Relaxed surfaces of YZrF7 (P21)

Miller indices refer to the conventional cell with roughly a = 6.0 Å, b = 5.7 Å, c = 8.2 Å, beta = 102.6°. A slab's termination, or an adsorbate's site, needn't be the most stable one. Unless it was free, the lattice is the bulk crystal's, which may come from another functional.

A (001) slab (28 F, 4 Y and 4 Zr atoms), relaxed in r2SCAN:
36
Lattice="5.7667 0 0 0 6.0379 0 0 0 31.695" pbc="T T F"
F 2.827 2.432 7.62
F 1.508 0.844 9.525
F 4.458 0.952 9.461
Zr 2.926 2.335 9.513
F 4.379 3.796 9.608
F 1.553 3.863 9.748
Y 5.761 5.388 10.436
F 2.97 2.13 11.574
F 4.003 5.688 11.693
F 1.095 0.208 12.063
F 0.093 3.761 12.053
Y 2.894 0.589 13.308
F 4.44 2.171 13.876
F 1.437 2.152 13.979
Zr 0.069 3.632 14.069
F 1.669 4.867 14.162
F 4.514 5.144 14.176
F 2.91 0.717 15.634
F 0.027 3.46 16.061
F 1.631 5.071 17.519
F 4.553 5.348 17.533
Zr 2.953 0.545 17.626
F 4.32 2.025 17.716
F 1.557 2.006 17.819
Y 0.011 3.587 18.387
F 2.976 0.416 19.642
F 3.978 3.969 19.632
F 1.12 4.526 20.002
F 0.087 2.047 20.121
Y 2.878 4.827 21.259
F 4.436 0.313 21.947
F 1.496 0.38 22.087
Zr 0.043 1.842 22.182
F 1.575 3.224 22.234
F 4.391 3.333 22.17
F 5.711 1.744 24.075
